Relaxed structures: Fm-3m KCl(110) on P63/mmc MnTe(10-10)

5 cells of KCl(110) on 5 of MnTe(10-10), with [1-1-2] along [1-21-3]; the film is strained by +1.9% and −3.7% in the plane and +1.8% along its normal. The learned potential PET-MAD placed the film on the substrate, for up to three pairs of terminations. DFT then relaxed up to 6 Å on each side of the interface, with the rest of the substrate held and the rest of the film rigid, and the same atoms of each slab alone.

The interface (45 Cl, 45 K, 70 Mn and 70 Te atoms), relaxed in r2SCAN+rVV10:
230
Lattice="4.1127 6.5714 0 -16.4506 6.5714 0 0 0 60.48" pbc="T T F"
Te -2.048 1.645 7.633
Te -14.386 8.217 7.633
Te -10.274 8.217 7.633
Te -6.161 8.217 7.633
Te -2.048 8.217 7.633
Mn 0.006 0.162 9.03
Mn -4.106 3.128 9.032
Mn 0.006 3.128 9.032
Mn -12.332 6.733 9.03
Mn -8.22 6.733 9.03
Mn -4.107 6.733 9.03
Mn 0.006 6.733 9.03
Mn -12.331 9.7 9.032
Mn -8.219 9.7 9.032
Mn -4.106 9.7 9.032
Te -10.278 4.931 10.097
Te -6.166 4.931 10.097
Te -2.053 4.931 10.097
Te 2.06 4.931 10.097
Te -10.278 11.502 10.097
Te -4.113 1.643 11.495
Te 0 1.643 11.495
Te -12.338 8.214 11.495
Te -8.225 8.214 11.495
Te -4.113 8.214 11.495
Mn -6.171 3.305 12.653
Mn -2.058 3.305 12.653
Mn 2.054 3.305 12.653
Mn -14.395 6.56 12.656
Mn -10.283 6.56 12.656
Mn -6.17 6.56 12.656
Mn -2.057 6.56 12.656
Mn 2.055 6.56 12.656
Mn -10.284 9.876 12.653
Mn -6.171 9.876 12.653
Te -12.338 4.929 13.901
Te -8.225 4.928 13.901
Te -4.113 4.928 13.901
Te 0 4.928 13.901
Te -12.338 11.5 13.901
Te -2.056 1.643 15.089
Te -14.394 8.214 15.089
Te -10.282 8.214 15.089
Te -6.169 8.214 15.089
Te -2.056 8.214 15.089
Mn 0 0 16.276
Mn -8.225 3.286 16.276
Mn -4.113 3.286 16.276
Mn 0 3.286 16.276
Mn -12.338 6.571 16.276
Mn -8.225 6.571 16.276
Mn -4.113 6.571 16.276
Mn 0 6.571 16.276
Mn -12.338 9.857 16.276
Mn -8.225 9.857 16.276
Te -10.282 4.928 17.463
Te -6.169 4.928 17.463
Te -2.056 4.928 17.463
Te 2.056 4.928 17.463
Te -10.282 11.5 17.463
Te -4.113 1.643 18.65
Te 0 1.643 18.65
Te -12.338 8.214 18.65
Te -8.225 8.214 18.65
Te -4.113 8.214 18.65
Mn -6.169 3.286 19.837
Mn -2.056 3.286 19.837
Mn 2.056 3.286 19.837
Mn -14.394 6.571 19.837
Mn -10.282 6.571 19.837
Mn -6.169 6.571 19.837
Mn -2.056 6.571 19.837
Mn 2.056 6.571 19.837
Mn -10.282 9.857 19.837
Mn -6.169 9.857 19.837
Te -12.338 4.929 21.025
Te -8.225 4.928 21.025
Te -4.113 4.928 21.025
Te 0 4.928 21.025
Te -12.338 11.5 21.025
Te -2.056 1.643 22.212
Te -14.394 8.214 22.212
Te -10.282 8.214 22.212
Te -6.169 8.214 22.212
Te -2.056 8.214 22.212
Mn 0 0 23.399
Mn -8.225 3.286 23.399
Mn -4.113 3.286 23.399
Mn 0 3.286 23.399
Mn -12.338 6.571 23.399
Mn -8.225 6.571 23.399
Mn -4.113 6.571 23.399
Mn 0 6.571 23.399
Mn -12.338 9.857 23.399
Mn -8.225 9.857 23.399
Te -10.282 4.928 24.586
Te -6.169 4.928 24.586
Te -2.056 4.928 24.586
Te 2.056 4.928 24.586
Te -10.282 11.5 24.586
Te -4.113 1.643 25.774
Te 0 1.643 25.774
Te -12.338 8.214 25.774
Te -8.225 8.214 25.774
Te -4.113 8.214 25.774
Mn -2.04 3.247 27.02
Mn -6.178 3.256 26.98
Mn 2.04 3.266 26.995
Mn -14.39 6.606 26.983
Mn -10.283 6.593 27.007
Mn -6.175 6.617 27.009
Mn -2.039 6.592 26.994
Mn 2.037 6.604 27.021
Mn -10.28 9.812 26.999
Mn -6.163 9.833 27.009
Te -8.215 4.939 28.113
Te -4.117 4.925 28.058
Te -12.334 11.505 28.064
Te -8.24 11.488 28.1
Te -0.003 4.923 28.151
Te -2.059 1.635 29.471
Te -14.388 8.239 29.538
Te -10.298 8.171 29.506
Te -6.162 8.246 29.489
Te -2.062 8.195 29.545
Mn -4.108 6.363 30.45
Mn -8.193 3.495 30.503
Mn -4.132 3.469 30.451
Mn -12.374 6.349 30.492
Mn -8.257 10.001 30.524
Mn -12.343 10.071 30.452
Mn -12.322 12.97 30.468
Mn 0.025 3.449 30.595
Mn -8.214 6.42 30.552
Mn -0.029 6.39 30.579
Te -2.098 4.814 31.836
Te -6.136 4.998 31.797
Te -10.314 11.453 31.788
Te -10.292 4.896 31.853
Te 2.092 5.031 31.856
Cl 0.784 2.642 34.736
Cl -8.299 7.988 34.747
Cl -0.828 6.784 34.825
K -2.079 1.408 34.875
K -3.907 5.307 34.995
K -11.105 6.648 35.047
K -5.497 9.324 35.001
K -12.65 10.664 34.994
Cl -6.79 3.952 35.135
Cl -9.788 11.975 35.219
K -0.038 4.698 36.961
Cl -2.903 3.371 37.089
K -7.508 6.042 37.144
Cl 2.82 6.03 37.102
Cl -4.628 7.31 37.142
Cl -10.336 4.687 37.219
K -14.877 7.416 37.157
K -1.69 8.575 37.158
Cl -11.953 8.664 37.163
K -9.053 9.89 37.185
K -2.113 1.412 39.395
Cl 0.751 2.773 39.389
Cl -6.619 4.037 39.412
K -3.748 5.334 39.397
Cl -0.862 6.624 39.386
K -11.191 6.664 39.433
Cl -8.279 7.965 39.44
K -5.374 9.289 39.432
K -12.807 10.635 39.408
Cl -9.94 11.929 39.419
Cl -2.934 3.38 41.65
Cl -10.337 4.695 41.65
K -0.055 4.695 41.65
K -7.458 6.009 41.65
Cl 2.824 6.009 41.65
K -14.861 7.323 41.65
Cl -4.579 7.323 41.65
Cl -11.982 8.637 41.65
K -1.7 8.637 41.65
K -9.103 9.952 41.65
K -2.111 1.409 43.895
Cl 0.768 2.723 43.895
Cl -6.635 4.037 43.895
K -3.756 5.352 43.895
K -11.159 6.666 43.895
Cl -0.878 6.666 43.895
Cl -8.28 7.98 43.895
K -5.401 9.295 43.895
K -12.804 10.609 43.895
Cl -9.925 11.923 43.895
Cl -2.934 3.38 46.141
Cl -10.337 4.695 46.141
K -0.055 4.695 46.141
K -7.458 6.009 46.141
Cl 2.824 6.009 46.141
K -14.861 7.323 46.141
Cl -4.579 7.323 46.141
Cl -11.982 8.637 46.141
K -1.7 8.637 46.141
K -9.103 9.952 46.141
K -2.111 1.409 48.386
Cl 0.768 2.723 48.386
Cl -6.635 4.037 48.386
K -3.756 5.352 48.386
K -11.159 6.666 48.386
Cl -0.878 6.666 48.386
Cl -8.28 7.98 48.386
K -5.401 9.295 48.386
K -12.804 10.609 48.386
Cl -9.925 11.923 48.386
Cl -2.932 3.384 50.653
Cl -10.335 4.698 50.653
K -0.047 4.697 50.666
K -7.45 6.011 50.666
Cl 2.825 6.012 50.653
K -14.853 7.325 50.666
Cl -4.577 7.327 50.653
Cl -11.98 8.641 50.653
K -1.692 8.639 50.666
K -9.095 9.954 50.666
K -2.109 1.409 52.789
Cl 0.77 2.722 52.839
Cl -6.632 4.037 52.839
K -3.754 5.351 52.789
K -11.157 6.666 52.789
Cl -0.875 6.665 52.839
Cl -8.277 7.979 52.839
K -5.399 9.294 52.789
K -12.802 10.609 52.789
Cl -9.922 11.922 52.839

The strained slab of Fm-3m KCl(110) alone (45 Cl and 45 K atoms), relaxed in r2SCAN+rVV10:
90
Lattice="4.1127 6.5714 0 -16.4506 6.5714 0 0 0 32" pbc="T T F"
K -2.11 1.405 7.122
Cl 0.788 2.72 7.055
Cl -6.641 4.037 7.055
K -3.772 5.35 7.117
K -11.153 6.659 7.122
Cl -0.89 6.656 7.056
Cl -8.278 7.975 7.058
K -5.407 9.293 7.123
K -12.783 10.602 7.12
Cl -9.909 11.911 7.055
K -0.05 4.689 9.224
K -7.456 6.006 9.234
K -14.855 7.319 9.226
K -1.698 8.632 9.224
K -9.097 9.946 9.234
Cl -2.939 3.375 9.261
Cl -10.337 4.693 9.271
Cl 2.829 6.008 9.261
Cl -4.581 7.325 9.268
Cl -11.98 8.632 9.269
K -2.11 1.405 11.528
Cl 0.765 2.719 11.514
Cl -6.632 4.033 11.513
K -3.751 5.349 11.527
K -11.161 6.662 11.532
Cl -0.876 6.661 11.514
Cl -8.28 7.977 11.52
K -5.395 9.291 11.532
K -12.806 10.604 11.529
Cl -9.929 11.919 11.513
Cl -2.935 3.377 13.756
Cl -10.337 4.691 13.756
K -0.056 4.691 13.756
K -7.459 6.005 13.756
Cl 2.823 6.005 13.756
K -14.861 7.32 13.756
Cl -4.58 7.32 13.756
Cl -11.983 8.634 13.756
K -1.701 8.634 13.756
K -9.104 9.948 13.756
K -2.112 1.405 16.002
Cl 0.767 2.72 16.002
Cl -6.636 4.034 16.002
K -3.757 5.348 16.002
K -11.16 6.662 16.002
Cl -0.878 6.662 16.002
Cl -8.281 7.977 16.002
K -5.402 9.291 16.002
K -12.805 10.605 16.002
Cl -9.926 11.92 16.002
Cl -2.935 3.377 18.247
Cl -10.337 4.691 18.247
K -0.056 4.691 18.247
K -7.459 6.005 18.247
Cl 2.823 6.005 18.247
K -14.861 7.32 18.247
Cl -4.58 7.32 18.247
Cl -11.983 8.634 18.247
K -1.701 8.634 18.247
K -9.104 9.948 18.247
K -2.112 1.405 20.492
Cl 0.767 2.72 20.492
Cl -6.636 4.034 20.492
K -3.757 5.348 20.492
K -11.16 6.662 20.492
Cl -0.878 6.662 20.492
Cl -8.281 7.977 20.492
K -5.402 9.291 20.492
K -12.805 10.605 20.492
Cl -9.926 11.92 20.492
Cl -2.933 3.38 22.759
Cl -10.336 4.694 22.759
K -0.048 4.693 22.772
K -7.451 6.007 22.772
Cl 2.825 6.009 22.759
K -14.853 7.322 22.772
Cl -4.578 7.323 22.759
Cl -11.981 8.637 22.759
K -1.693 8.636 22.772
K -9.096 9.95 22.772
K -2.11 1.405 24.895
Cl 0.77 2.719 24.945
Cl -6.633 4.033 24.945
K -3.755 5.348 24.895
K -11.158 6.662 24.895
Cl -0.875 6.662 24.945
Cl -8.278 7.976 24.945
K -5.4 9.291 24.895
K -12.803 10.605 24.895
Cl -9.923 11.919 24.945
